Crystal record: InAg2Bi (Pmmn)

InAg2Bi was derived from InAu2Bi (Pmmn; itself a constructed crystal) by replacing Au by Ag.

How was it computed?
The geometry is from PBEsol (420 eV cutoff) under symmetry constraints. Values from the hybrid HSE06, the machine-learned potential SevenNet-0 and r2SCAN follow a separate relaxation.

Computing times, on virtual CPUs of a shared Intel Xeon server
Method | k-points | One run
PBEsol | 9×7×5 | 69 s on 1 CPU
r2SCAN | 9×7×5 | 51 s on 1 CPU
HSE06 | 7×6×4 | 1.8 min on 6 CPUs
SevenNet-0 | n/a | under 1 s on 1 CPU
One run is the wall time to compute the 8-atom cell from scratch, at fixed geometry with those k-points, plus any analysis of its bands, orbitals and charges, which differs between methods.

The cell's proportions changed by 30% as it relaxed. PBEsol: This metal's shear constants change too much with the k-mesh or smearing to give. HSE06 tends to make a metal's bands too wide and its moments too large, so a GGA is often nearer to measurement. The density of states is a broadened average over interpolated bands, and can be 20% or more from the value at the Fermi level itself.

What does the calculation predict?
Property | PBEsol | HSE06 | SevenNet-0 | r2SCAN
Formation energy (eV/atom) | 0.047 | 0.049 | 0.030 | 0.072
Volume per atom (Å³) | 22.90 | 23.85 | 24.91 | 23.78
Density of states at E_F (states/eV per atom) | 0.36 | 0.34 | n/a | 0.40
Highest phonon at Γ (cm⁻¹) | 170 | n/a | 168 | 164

It has no band gap in PBEsol. It has none in HSE06 either.

What is known of its stability?
At 0 K, SevenNet-0 finds a vibration that is very soft or unstable. In PBEsol it is unstable against its elements.

Where are the atoms?
The crystal is orthorhombic (Pmmn). Its primitive cell in extended XYZ format, in Å:
8
Lattice="3.734 0 0 0 5.6893 0 0 0 8.6248" pbc="T T T"
In 0 0 8.243
In 1.867 2.845 0.382
Ag 0 1.436 2.045
Ag 1.867 1.408 6.58
Ag 0 4.253 2.045
Ag 1.867 4.281 6.58
Bi 0 2.845 4.718
Bi 1.867 0 3.907